Relaxed structures: Im-3m W(110) on F-43m BP(110)

2 cells of W(110) on 1 of BP(110), with [001] along [1-10]; the film is strained by +1.3% and +1.3% in the plane and −0.9% along its normal. The learned potential PET-MAD placed the film on the substrate, for up to three pairs of terminations. DFT then relaxed up to 6 Å on each side of the interface, with the rest of the substrate held and the rest of the film rigid, and the same atoms of each slab alone.

The slab of F-43m BP(110) alone (14 B and 14 P atoms), relaxed in r2SCAN+rVV10:
28
Lattice="3.201 0 0 0 4.527 0 0 0 34.56" pbc="T T F"
P 0.001 1.087 6.736
B 1.602 2.029 7.207
B 0 0.004 8.455
P 1.601 3.427 8.477
P 0.001 1.128 10.075
B 1.602 2.262 10.088
B 0 0 11.681
P 1.601 3.395 11.681
P 0 1.132 13.282
B 1.601 2.264 13.282
B 0 0 14.882
P 1.601 3.395 14.882
P 0 1.132 16.483
B 1.601 2.264 16.483
B 0 0 18.083
P 1.601 3.395 18.083
P 0 1.132 19.684
B 1.601 2.264 19.684
B 0 0 21.284
P 1.601 3.395 21.284
P 3.198 1.134 22.886
B 1.597 2.266 22.887
P 1.596 3.393 24.498
B 3.197 4.522 24.479
P 3.198 1.156 26.097
B 1.597 2.261 26.103
B 3.198 4.274 27.358
P 1.598 3.332 27.836

The strained slab of Im-3m W(110) alone (12 W atoms), relaxed in r2SCAN+rVV10:
12
Lattice="3.201 0 0 0 4.527 0 0 0 24" pbc="T T F"
W 1.611 1.475 6.562
W 0.01 3.738 6.562
W 0.009 1.474 8.684
W 1.61 3.738 8.684
W 1.61 1.475 10.9
W 0.009 3.739 10.9
W 0.009 1.476 13.107
W 1.609 3.739 13.107
W 1.612 1.473 15.316
W 0.011 3.737 15.316
W 0.017 1.47 17.442
W 1.618 3.734 17.442
